Relaxed structures: amorphous SiO2/HfO2 with an oxide layer of 50% Nb and 50% Te

Each slab has the added oxide between SiO2 below and HfO2 above. Learned potentials melted, quenched and relaxed it. DFT then relaxed only its middle, for up to 12 steps.

A slab (Hf24Nb4O114Si24Te4), relaxed in r2SCAN:
170
Lattice="10.5 0 0 0 10.5 0 0 0 30" pbc="T T F"
O 3.506 0.895 5.178
O 6.03 0.002 5.305
O 0.724 1.404 5.328
O 8.492 1.073 5.406
O 3.828 8.836 5.617
Si 4.524 10.298 5.841
Si 2.151 1.126 6.061
Si 9.848 1.529 6.185
O 7.426 4.479 6.234
O 1.508 7.546 6.178
Si 7.138 0.727 6.251
O 4.62 3.964 6.29
O 1.972 4.996 6.387
O 9.909 5.659 6.468
O 9.697 3.078 6.592
Si 2.565 8.672 6.661
O 6.497 2.115 6.821
O 1.912 10.171 6.782
Si 6.124 3.7 6.893
Si 8.919 4.444 6.94
Si 0.924 6.165 6.852
O 2.488 2.455 6.957
Si 3.104 3.962 6.957
O 7.571 10.186 7.434
O 4.598 0.019 7.479
O 9.974 0.565 7.498
O 3.237 8.404 8.135
Si 8.942 10.105 8.316
O 6.092 4.233 8.436
O 3.309 4.565 8.422
O 0.801 6.593 8.421
O 8.658 4.427 8.558
O 9.435 8.549 8.551
Si 4.135 9.627 8.764
Si 0.058 7.685 9.375
Si 7.366 4.127 9.464
O 3.089 10.484 9.629
O 5.221 8.954 9.747
O 8.471 0.171 9.797
O 7.781 2.664 10.024
Si 3.117 4.152 9.983
O 2.587 2.601 10.143
O 1.006 8.815 10.103
O 9.868 6.815 10.536
Si 7.685 1.24 10.725
O 7.046 5.098 10.691
Si 2.222 9.673 10.737
O 4.495 4.185 10.786
O 2.021 5.024 10.855
O 4.878 6.542 10.922
O 6.094 1.133 11.116
Si 4.771 8.122 11.1
O 3.25 8.646 11.471
O 1.7 0.429 11.642
Si 2.367 1.918 11.605
Si 5.651 5.104 11.569
O 8.463 1.15 12.207
O 8.118 7.4 12.245
Si 5.429 2.039 12.322
Si 1.448 4.577 12.314
O 5.791 8.548 12.302
O 3.816 1.845 12.385
O 1.354 2.944 12.392
Te 10.002 7.206 12.449
O 5.954 3.551 12.488
O 0.039 5.338 12.617
O 6.007 5.957 13.027
Si 6.702 7.426 13.026
O 2.507 4.975 13.513
O 6.036 1.262 13.702
Te 7.9 1.185 14.018
O 9.419 7.049 14.346
O 8.126 9.854 14.315
O 6.786 7.838 14.641
Te 3.773 4.205 14.724
O 4.134 7.925 14.856
O 1.343 8.002 14.893
O 2.796 2.791 15.561
Si 7.598 8.926 15.709
O 0.27 5.335 15.775
O 0.459 0.911 15.914
O 3.561 5.595 15.916
Nb 10.412 7.159 15.932
O 6.136 5.27 16.007
Nb 5.398 6.846 16.002
Nb 2.796 8.448 16.046
O 2.917 10.278 16.297
O 9.04 8.592 16.447
O 6.779 10.278 16.354
Nb 1.885 1.471 16.675
O 6.833 7.887 16.956
Hf 9.853 4.3 17.233
O 8.33 3.153 17.339
O 4.173 7.672 17.349
O 1.305 7.816 17.332
O 0.874 3.02 17.518
O 9.437 6.318 17.739
Si 6.51 10.417 17.947
O 6.502 1.434 18.541
Hf 8.157 7.697 18.615
O 2.276 1.204 18.712
O 5.287 9.745 18.791
O 7.694 9.75 18.852
O 9.716 1.387 19.27
Hf 8.029 2.646 19.311
O 6.271 3.971 19.322
O 9.821 4.005 19.276
O 2.809 6.587 19.252
O 6.257 6.996 19.254
O 9.84 8.713 19.348
O 2.735 9.149 19.271
Te 4.533 2.814 19.432
O 2.743 3.758 19.42
Hf 1.185 7.907 19.404
Hf 4.417 7.854 19.453
Hf 0.929 2.542 19.58
O 8.283 6.437 20.362
O 4.488 1.263 20.65
Hf 9.618 10.352 20.649
Hf 2.705 0.028 20.692
Hf 6.377 5.462 20.702
O 0.869 6.386 20.735
Hf 6.362 10.341 20.705
Hf 2.746 5.284 20.759
O 7.816 1.204 20.861
Hf 9.751 5.221 20.866
O 1.031 1.111 21.011
O 4.545 6.368 20.991
O 4.543 3.866 21.118
O 0.991 3.874 21.238
O 8.032 3.953 21.183
O 1.052 9.131 21.175
O 4.556 9.158 21.187
O 7.94 9.149 21.267
O 2.75 5.043 22.849
O 6.255 5.042 22.845
O 9.765 5.043 22.849
O 2.759 10.292 22.857
O 6.263 10.293 22.858
O 9.764 10.294 22.853
O 2.762 2.516 23.049
O 6.266 2.517 23.047
O 6.259 7.767 23.041
O 9.758 7.768 23.044
O 9.764 2.516 23.051
O 2.758 7.767 23.05
Hf 1.013 3.634 23.337
Hf 4.512 3.633 23.331
Hf 8.016 3.631 23.334
Hf 1.008 8.884 23.337
Hf 4.51 8.884 23.341
Hf 8.01 8.884 23.337
Hf 2.764 1.047 24.44
Hf 6.265 1.05 24.44
Hf 9.764 1.045 24.441
Hf 2.756 6.295 24.434
Hf 6.257 6.297 24.43
Hf 9.758 6.298 24.434
O 1.009 5.004 24.811
O 4.505 5.003 24.8
O 8.009 5.006 24.801
O 1.011 10.253 24.812
O 4.512 10.254 24.814
O 8.017 10.254 24.81
O 1.015 2.196 24.867
O 4.516 2.196 24.86
O 8.014 2.197 24.867
O 1.005 7.447 24.864
O 4.51 7.444 24.862
O 8.006 7.446 24.861

A slab (Hf24Nb4O114Si24Te4), relaxed in r2SCAN:
170
Lattice="10.5 0 0 0 10.5 0 0 0 30" pbc="T T F"
O 4.682 3.587 5.334
O 3.889 1.062 5.419
O 7.399 4.626 5.446
O 5.248 6.187 5.412
O 4.439 8.883 5.509
O 2.062 2.992 5.771
Si 5.783 4.693 5.83
O 0.279 1.008 5.851
O 9.86 3.636 6.023
Si 3.622 2.554 6.058
O 8.658 9.953 6.107
O 9.553 6.292 6.181
Si 5.192 7.603 6.207
Si 4.602 10.347 6.216
Si 0.587 2.57 6.343
Si 8.778 4.847 6.347
O 6.201 0.14 6.383
O 6.732 8.081 6.484
O 0.325 8.695 6.618
Si 10.162 10.208 6.648
Si 7.301 9.563 6.886
Si 10.303 7.266 7.272
O 5.727 4.439 7.422
O 4.367 7.405 7.577
O 3.867 2.398 7.677
O 4.069 10.345 7.761
O 8.222 4.952 7.893
O 1.017 6.368 7.888
O 0.714 2.523 7.959
O 10.142 0.188 8.203
O 9.318 7.638 8.516
O 7.586 9.566 8.489
Si 6.739 4.906 8.58
Si 4.22 1.172 8.703
Si 10.347 1.604 8.97
O 3.235 5.72 9.147
Si 4.479 6.776 9.05
O 8.917 2.276 9.181
O 5.975 6.174 9.2
Si 1.711 6.247 9.361
O 5.58 1.14 9.545
Si 8.479 8.619 9.493
O 6.92 3.822 9.759
O 3.176 1.669 9.912
O 1.81 7.749 9.935
O 4.344 8.053 10.055
O 0.588 1.415 10.363
Si 8.069 2.882 10.397
O 7.499 7.782 10.48
O 1.014 5.451 10.618
O 9.525 9.298 10.556
O 2.409 9.988 10.651
Si 2.962 8.519 10.758
Si 2.058 1.013 10.869
Si 5.782 1.502 11.128
O 7.392 1.655 11.226
O 9 3.686 11.41
O 4.497 5.571 11.513
O 5.213 2.949 11.6
Si 7.431 7.37 12.049
O 5.205 0.387 12.139
Si 9.905 8.831 12.083
Si 0.897 6.002 12.194
O 0.369 7.534 12.158
Te 3.809 4.018 12.261
O 7.871 5.847 12.302
O 3.203 8.27 12.347
O 1.99 1.405 12.445
Si 8.819 4.602 12.732
O 5.954 7.559 12.683
O 8.496 8.379 12.786
O 0.137 10.05 12.816
O 2.337 5.855 12.947
O 10.328 5.122 13.031
Nb 4.191 6.879 13.135
Si 0.822 0.863 13.483
O 10.141 1.962 13.728
Te 6.338 10.412 13.73
O 4.713 4.642 13.825
O 8.124 3.834 13.972
O 6.682 1.75 14.121
O 1.51 0.56 14.89
O 4.278 7.285 14.866
O 4.953 10.098 14.932
Nb 8.661 1.888 14.967
O 8.263 10.488 14.961
Hf 6.205 3.93 15.231
O 4.902 2.842 16.189
O 6.478 5.53 16.231
O 2.615 8.842 16.223
O 7.722 3.024 16.29
Nb 4.629 8.689 16.429
O 10.285 9.324 16.409
O 9.646 1.562 16.53
O 6.566 8.325 16.492
Nb 1.421 10.142 16.595
Hf 8.261 9.465 16.845
O 6.752 0.593 17.141
Te 1.318 3.808 17.153
O 2.614 1.229 17.366
O 0.067 5.161 17.392
Hf 4.926 1.556 17.636
O 2.784 4.807 17.674
O 4.521 7.3 17.682
O 4.53 9.992 17.737
Hf 6.668 6.531 17.927
Hf 8.069 1.884 18.031
O 8.572 7.738 17.988
O 8.685 10.424 18.545
O 1.331 9.995 18.621
O 8.169 5.347 18.737
O 6.303 2.611 18.823
O 1.031 2.961 18.816
O 5.261 5.271 18.837
Hf 9.997 6.461 18.876
Hf 3.353 6.206 19.032
O 1.496 7.102 18.978
Hf 2.109 1.324 19.327
O 3.907 2.221 19.405
O 8.975 2.411 19.667
O 6.412 7.89 19.73
Hf 5.055 3.834 20.195
Te 5.14 9.182 20.243
Hf 8.541 4.141 20.34
O 3.523 7.918 20.295
O 10.051 7.955 20.29
Hf 1.504 8.807 20.285
Hf 8.72 9.436 20.286
O 3.44 5.014 20.649
O 10.12 5.287 20.582
O 2.849 10.47 20.71
O 6.84 10.256 20.803
O 10.364 10.406 20.788
O 6.72 4.745 20.879
O 1.515 3.856 22.403
O 5.014 3.856 22.403
O 8.509 3.857 22.406
O 1.524 9.106 22.399
O 5.026 9.105 22.404
O 8.52 9.108 22.4
O 1.517 1.135 22.593
O 5.018 1.134 22.6
O 8.517 1.138 22.597
O 1.518 6.385 22.597
O 5.021 6.385 22.599
O 8.519 6.385 22.598
Hf 3.268 0.021 22.883
Hf 6.768 0.021 22.886
Hf 10.267 0.023 22.879
Hf 3.268 5.272 22.884
Hf 6.768 5.27 22.887
Hf 10.267 5.272 22.886
Hf 1.515 2.607 23.986
Hf 5.014 2.609 23.989
Hf 8.514 2.608 23.99
Hf 1.521 7.859 23.985
Hf 5.023 7.858 23.99
Hf 8.521 7.859 23.987
O 3.262 1.463 24.409
O 6.766 1.461 24.414
O 10.267 1.46 24.41
O 3.263 3.906 24.361
O 6.758 3.903 24.364
O 10.26 3.903 24.36
O 3.27 6.715 24.409
O 6.772 6.711 24.415
O 10.272 6.712 24.413
O 3.272 9.157 24.361
O 6.774 9.155 24.362
O 10.271 9.154 24.352

A slab (Hf24Nb4O114Si24Te4), relaxed in r2SCAN:
170
Lattice="10.5 0 0 0 10.5 0 0 0 30" pbc="T T F"
O 6.951 3.549 5.247
O 6.337 0.711 5.317
O 4.456 2.57 5.618
O 8.089 6.135 5.573
O 9.718 8.455 5.63
Si 6.037 2.273 5.759
O 7.079 8.586 5.8
O 1.895 8.942 5.782
O 0.237 0.528 5.924
Si 7.242 4.876 6.22
Si 8.378 7.651 6.165
Si 0.393 9.435 6.223
Si 6.135 9.835 6.239
O 2.039 2.406 6.255
O 3.613 6.975 6.309
O 4.548 9.423 6.289
O 5.799 5.492 6.613
Si 3.227 8.515 6.637
O 9.952 2.892 6.745
Si 0.662 1.818 6.83
Si 3.451 2.865 6.874
O 3.433 4.455 7.156
Si 4.321 5.8 7.179
O 6.229 2.314 7.357
O 8.01 4.345 7.564
O 6.647 10.227 7.736
O 8.595 7.397 7.753
O 0.296 9.447 7.836
Si 8.977 3.139 8.028
O 2.76 8.645 8.211
O 3.767 2.085 8.291
Si 6.831 1.205 8.357
O 0.946 1.65 8.441
O 8.358 1.677 8.459
O 4.397 6.359 8.676
Si 1.286 8.733 8.898
O 0.512 7.299 9.075
Si 9.369 7.32 9.176
O 9.811 3.386 9.415
O 5.99 1.354 9.699
Si 4.439 1.855 9.757
Si 0.623 2.478 9.808
O 8.937 6.011 10.037
O 8.982 8.62 10.093
O 1.681 3.637 10.2
Si 3.971 6.773 10.211
O 1.359 9.554 10.208
O 3.681 0.567 10.37
O 2.454 6.222 10.418
O 4.456 3.217 10.617
O 4.008 8.348 10.743
O 0.606 1.399 11.057
O 4.915 5.831 11.149
Si 1.798 4.939 11.175
Si 3.824 9.849 11.444
Si 1.016 10.379 11.526
Si 9.286 5.739 11.613
Si 8.964 8.774 11.711
Si 4.482 4.375 11.767
O 0.357 5.343 11.775
O 7.636 9.582 12.106
O 8.369 4.546 12.229
O 10.249 9.648 12.236
O 2.924 4.524 12.292
O 9.006 7.23 12.325
O 2.428 10.1 12.33
O 6.845 1.727 12.378
O 5.106 10.15 12.385
Si 6.606 0.151 12.776
O 5.471 4.013 12.957
Nb 7.329 3.34 13.37
O 6.847 0.079 14.376
O 8.448 2.299 14.352
O 7.54 5.079 14.768
O 10.368 5.604 14.961
O 6.295 7.646 15.023
Te 7.976 6.958 15.142
O 6.187 2.895 15.173
Te 3.954 3.369 15.513
O 2.43 4.49 15.779
Te 3.918 7.743 15.771
Nb 7.305 1.173 15.87
O 5.008 4.91 16.006
O 1.998 7.308 16.313
O 0.704 9.527 16.331
O 3.848 9.503 16.285
Te 0.584 0.94 16.401
O 2.41 1.161 16.424
Nb 0.814 5.322 16.4
Nb 6.789 4.454 16.571
O 8.599 0.22 16.818
O 7.961 2.974 16.802
O 5.852 0.731 16.859
O 7.799 6.252 16.955
O 10.433 3.889 17.216
O 4.229 2.801 17.271
O 10.403 6.929 17.337
O 4.528 7.153 17.399
Si 0.934 8.254 17.355
Hf 4.073 0.389 17.845
O 0.06 1.186 18.25
O 7.003 4.518 18.507
O 2.074 8.427 18.57
O 10.212 8.874 18.573
Hf 9.031 3.449 18.659
O 1.896 5.456 18.722
O 7.62 8.751 18.792
O 2.605 1.541 18.947
O 8.008 1.735 19.049
O 4.489 5.058 19.049
Hf 8.956 7.151 18.963
Hf 8.827 10.424 18.96
Hf 3.481 6.819 19.115
O 5.079 1.556 19.25
O 4.74 9.436 19.154
O 9.466 5.269 19.281
Hf 3.794 3.199 19.357
O 10.441 3.212 20.116
Hf 1.132 1.555 20.276
Hf 0.767 5.201 20.332
Hf 6.145 5.192 20.339
Hf 6.195 8.679 20.259
Hf 6.567 1.921 20.445
O 5.04 7.009 20.431
Hf 1.024 8.813 20.38
O 10.204 0.005 20.491
O 10.302 7.153 20.487
O 7.54 6.888 20.588
O 7.335 10.446 20.745
O 2.332 3.482 20.779
O 5.161 3.455 20.826
O 7.679 3.613 20.814
O 2.308 7.021 20.825
O 2.266 10.366 20.879
O 1.152 1.722 22.456
O 6.401 1.723 22.462
O 1.152 5.223 22.457
O 6.401 5.222 22.463
O 1.153 8.722 22.458
O 6.402 8.722 22.462
O 3.679 1.718 22.658
O 8.927 1.718 22.658
O 3.679 5.218 22.656
O 8.928 5.219 22.657
O 3.68 8.718 22.654
O 8.93 8.717 22.658
Hf 2.567 3.468 22.941
Hf 7.815 3.468 22.946
Hf 2.567 6.968 22.94
Hf 7.816 6.968 22.946
Hf 2.567 10.468 22.941
Hf 7.816 10.467 22.947
Hf 5.152 1.716 24.047
Hf 10.404 1.717 24.042
Hf 5.151 5.217 24.046
Hf 10.403 5.218 24.043
Hf 5.152 8.716 24.045
Hf 10.404 8.716 24.044
O 1.199 3.469 24.413
O 6.448 3.469 24.42
O 1.2 6.97 24.415
O 6.447 6.971 24.42
O 1.199 10.471 24.414
O 6.448 10.47 24.419
O 4.007 3.468 24.468
O 9.259 3.468 24.468
O 4.006 6.967 24.468
O 9.258 6.967 24.471
O 4.007 10.467 24.469
O 9.259 10.467 24.47

A slab (Hf24Nb4O114Si24Te4), relaxed in r2SCAN:
170
Lattice="10.5 0 0 0 10.5 0 0 0 30" pbc="T T F"
O 7.549 8.555 5.217
O 9.002 6.321 5.398
O 10.416 8.448 5.354
O 5.518 10.246 5.561
O 6.22 2.295 5.749
Si 8.935 7.883 5.758
O 3.552 1.296 5.859
O 8.865 1.651 5.942
O 2.024 6.709 6.011
O 2.268 9.375 5.97
O 0.997 1.225 6.087
Si 5.123 1.172 6.239
O 8.237 4.099 6.208
O 0.493 4.634 6.157
Si 1.264 8.144 6.258
Si 6.49 9.203 6.296
Si 9.44 5.14 6.427
Si 2.34 0.419 6.493
Si 7.66 2.62 6.461
Si 10.136 1.412 6.912
Si 1.809 5.321 6.877
O 3.163 4.462 7.179
O 5.609 8.139 7.152
O 7.305 10.165 7.344
O 8.773 8.165 7.367
O 9.89 0.076 7.79
O 0.75 8.021 7.807
O 5.156 1.197 7.877
O 10.246 2.674 7.941
O 9.471 5.821 7.904
O 2.434 0.303 8.103
O 7.465 2.416 8.065
Si 8.641 9.618 8.069
O 1.423 5.681 8.43
O 5.323 3.706 8.577
Si 4.047 4.688 8.572
O 4.529 6.225 8.583
Si 0.167 6.698 8.603
Si 5.025 7.752 8.627
Si 6.013 2.256 8.774
O 3.753 8.69 9.044
Si 2.843 9.987 9.427
Si 10.309 2.822 9.537
O 8.42 9.45 9.637
O 6.258 7.843 9.688
O 1.343 2.545 10.009
O 3.294 4.324 9.96
O 10.325 7.136 10.083
O 9.919 4.275 10.18
O 6.19 1.779 10.301
O 9.309 1.776 10.264
O 1.474 9.698 10.278
O 3.738 0.423 10.396
Si 7.336 8.672 10.562
Si 2.335 3.47 10.918
O 6.506 9.783 11.359
Si 6.382 0.864 11.637
Si 9.822 7.364 11.603
O 8.26 7.803 11.558
Si 10.312 4.469 11.768
Si 1.004 9.895 11.831
Si 3.548 0.923 11.93
Si 9.281 1.665 11.888
O 3.105 2.475 11.923
O 1.433 4.444 11.853
O 10.373 0.508 12.213
O 9.822 5.9 12.323
O 0.333 8.465 12.263
O 7.763 1.334 12.365
O 9.709 3.13 12.507
O 5.046 0.939 12.575
O 2.386 10.446 12.581
O 6.876 7.247 14.182
Te 7.215 5.444 14.751
Te 6.324 8.915 15.13
O 5.599 4.863 15.389
O 4.642 8.117 15.354
O 9.49 8.601 15.397
Te 1.268 3.505 15.451
O 10.374 4.766 15.455
O 10.253 1.129 15.614
O 2.732 4.614 15.662
Te 1.092 10.248 15.689
O 2.451 0.944 16.11
O 8.01 5.746 16.405
O 5.204 10.157 16.596
O 7.093 8.241 16.702
O 4.464 2.616 16.795
O 8.581 2.914 17.07
Hf 4.306 4.663 17.056
Nb 9.08 8.405 17.09
O 0.71 3.172 17.269
O 2.543 7.472 17.271
Nb 4.31 8.224 17.326
O 8.334 10.393 17.305
Hf 9.527 4.827 17.411
O 0.339 9.83 17.403
Nb 9.441 1.36 17.486
O 4.94 6.523 17.528
Nb 4.244 1.007 17.626
O 10.15 6.857 17.587
O 3.175 9.755 18.083
O 2.705 4.807 18.319
Hf 1.64 6.645 18.817
O 5.652 1.239 18.884
O 2.779 1.599 18.929
O 5.345 4.291 18.855
O 5.41 8.727 18.935
O 0.128 1.41 19.093
O 8.265 4.656 19.125
O 0.331 4.928 19.14
O 8.083 1.446 19.239
O 8.431 8.496 19.162
Hf 1.739 3.282 19.378
O 0.862 8.43 19.495
Hf 6.98 10.056 19.524
Hf 1.79 10.282 19.508
Hf 6.843 3.122 19.601
O 3.189 6.824 20.104
Hf 4.479 4.985 20.686
Hf 9.749 8.564 20.734
O 2.88 3.867 20.789
Hf 9.54 4.741 20.777
Hf 4.485 8.394 20.796
O 3.028 9.716 20.811
Hf 9.427 1.423 20.857
O 8.406 10.175 21.007
O 8.297 3.122 21.136
O 0.35 3.162 21.073
O 10.325 6.63 21.144
O 5.753 3.451 21.2
O 5.875 9.878 21.16
O 0.403 10.308 21.177
O 5.578 6.656 21.262
O 4.463 1.434 22.894
O 9.713 1.432 22.886
O 4.457 4.937 22.896
O 9.71 4.94 22.886
O 4.459 8.434 22.896
O 9.71 8.433 22.886
O 1.74 1.429 23.085
O 6.987 1.431 23.087
O 1.737 4.928 23.088
O 6.984 4.933 23.091
O 1.738 8.428 23.09
O 6.986 8.431 23.092
Hf 0.627 3.178 23.37
Hf 5.875 3.181 23.38
Hf 0.624 6.679 23.373
Hf 5.872 6.683 23.381
Hf 0.627 10.178 23.371
Hf 5.875 10.182 23.379
Hf 3.21 1.428 24.477
Hf 8.464 1.43 24.472
Hf 3.208 4.928 24.48
Hf 8.462 4.932 24.474
Hf 3.209 8.428 24.48
Hf 8.463 8.43 24.475
O 9.757 3.184 24.84
O 9.756 6.684 24.847
O 9.758 10.18 24.842
O 2.063 3.176 24.901
O 4.505 3.181 24.851
O 7.318 3.181 24.901
O 2.062 6.676 24.903
O 4.503 6.683 24.854
O 7.316 6.681 24.904
O 2.063 10.18 24.902
O 4.505 10.18 24.851
O 7.317 10.183 24.902

A slab (Hf24Nb4O114Si24Te4), relaxed in r2SCAN:
170
Lattice="10.5 0 0 0 10.5 0 0 0 30" pbc="T T F"
O 5.884 4.93 5.281
O 6.747 2.186 5.368
O 7.482 9.965 5.434
O 4.007 6.961 5.566
O 6.456 7.503 5.579
O 4.28 2.982 5.73
O 2.395 1.121 5.85
O 2.08 8.963 5.774
Si 5.82 3.424 5.937
O 1.711 3.65 5.934
O 1.597 6.34 5.903
Si 5.43 6.338 6.009
Si 7.099 0.85 6.234
Si 7.484 8.54 6.245
Si 2.645 7.499 6.255
O 8.898 7.745 6.292
Si 2.865 2.581 6.37
O 9.919 5.189 6.353
Si 1.023 4.974 6.545
Si 1.762 10.338 6.604
O 0.201 0.15 6.934
O 5.765 0.5 7.134
Si 9.241 6.435 7.182
O 8.332 1.097 7.254
O 6.34 3.605 7.478
O 5.428 6.012 7.624
O 7.07 8.876 7.794
O 7.943 5.783 7.874
O 2.886 7.628 7.86
O 3.097 2.569 7.97
O 2.472 10.2 8.048
Si 9.657 0.679 8.064
O 1.308 4.886 8.147
Si 6.574 5.019 8.261
O 10.321 6.966 8.304
Si 6.027 9.979 8.384
Si 3.154 8.936 8.782
O 10.076 2.051 8.859
O 4.735 9.194 8.912
Si 0.554 5.837 9.232
O 9.457 9.984 9.173
O 6.686 0.402 9.491
Si 3.128 2.749 9.589
O 6.517 4.966 9.841
O 9.909 5.123 10.116
O 1.653 2.87 10.2
O 3.835 4.086 10.187
O 3.819 1.434 10.308
Si 0.253 2.139 10.35
O 1.647 6.298 10.272
O 2.583 8.674 10.261
O 7.062 2.666 10.839
Si 9.659 10.114 10.791
O 0.437 0.631 10.919
Si 7.014 1.065 10.902
Si 2.515 7.316 11.146
Si 6.794 4.205 11.233
O 3.958 6.558 11.306
O 8.361 0.365 11.404
O 9.884 2.939 11.437
Si 9.653 4.532 11.605
Si 4.017 4.937 11.581
O 9.988 8.796 11.678
Si 4.212 0.841 11.766
O 5.826 0.673 11.888
O 8.098 4.796 11.973
O 5.484 4.501 12.14
O 3.719 9.887 12.332
O 1.768 7.526 12.569
O 2.889 4.722 12.73
O 0.115 5.131 12.752
O 3.756 1.652 13.098
Te 0.826 9.194 13.146
Te 6.219 8.313 13.556
O 9.847 0.287 13.691
Nb 1.517 4.979 14.057
Nb 3.842 0.019 14.262
O 7.787 8.012 14.456
O 5.637 9.927 14.51
O 8.895 2.76 14.581
O 1.733 3.227 14.65
O 2.65 9.13 14.554
O 5.369 7.227 14.817
O 0.27 8.342 14.755
O 7.417 5.258 15.054
Te 9.285 1.038 15.262
O 2.261 6.209 15.263
O 10.419 4.997 15.409
O 3.151 1.155 15.575
Si 1.922 2.176 15.885
Nb 8.798 4.321 15.861
O 0.541 1.285 15.996
Hf 1.792 7.967 16.122
Nb 6.921 6.883 16.183
O 7.606 8.458 17.027
O 3.211 9.01 16.97
O 2.319 2.903 17.221
O 8.785 2.892 17.195
O 8.371 5.843 17.237
O 5.58 6.194 17.243
O 1.155 7.86 18.117
Te 3.829 5.507 18.297
O 4.752 3.75 18.452
O 4.271 0.62 18.69
O 6.93 0.612 18.702
O 1.748 0.668 18.796
Hf 3.022 9.47 18.848
Hf 7.888 9.264 18.904
Hf 8.298 2.152 19.006
Hf 3.145 2.307 18.99
O 7.454 4.057 19.105
O 6.704 7.541 19.126
O 9.384 0.205 19.227
O 3.64 7.501 19.19
O 2.392 4.29 19.255
Hf 8.159 6.017 19.255
O 10.049 5.515 19.655
O 9.21 7.893 19.68
O 9.971 2.581 20.03
Hf 0.63 7.447 20.026
O 4.66 5.609 20.069
Hf 5.598 0.588 20.316
Hf 0.495 0.712 20.298
Hf 5.849 3.929 20.332
Hf 0.814 4.165 20.407
Hf 5.295 7.605 20.46
O 4.371 9.429 20.526
O 4.55 2.35 20.58
O 1.458 9.281 20.606
O 7.104 2.201 20.803
O 1.843 2.288 20.804
O 6.951 9.431 20.786
O 7.009 5.756 20.927
O 1.683 5.966 20.937
O 0.557 0.588 22.481
O 5.808 0.585 22.483
O 0.553 4.075 22.491
O 5.804 4.075 22.485
O 0.555 7.574 22.48
O 5.806 7.575 22.478
O 3.082 0.578 22.672
O 8.332 0.582 22.679
O 3.078 4.074 22.685
O 8.329 4.078 22.688
O 3.078 7.572 22.669
O 8.329 7.58 22.676
Hf 1.962 2.325 22.971
Hf 7.214 2.329 22.973
Hf 1.961 5.822 22.97
Hf 7.214 5.828 22.967
Hf 1.966 9.326 22.958
Hf 7.216 9.33 22.966
Hf 4.548 0.575 24.062
Hf 9.801 0.579 24.066
Hf 4.549 4.073 24.068
Hf 9.797 4.077 24.074
Hf 4.546 7.572 24.057
Hf 9.798 7.578 24.063
O 0.59 2.325 24.445
O 5.838 2.327 24.442
O 0.588 5.83 24.442
O 5.837 5.827 24.434
O 0.589 9.33 24.425
O 5.837 9.326 24.43
O 3.398 2.321 24.497
O 8.65 2.328 24.501
O 3.399 5.828 24.494
O 8.648 5.833 24.496
O 3.399 9.323 24.483
O 8.65 9.329 24.494
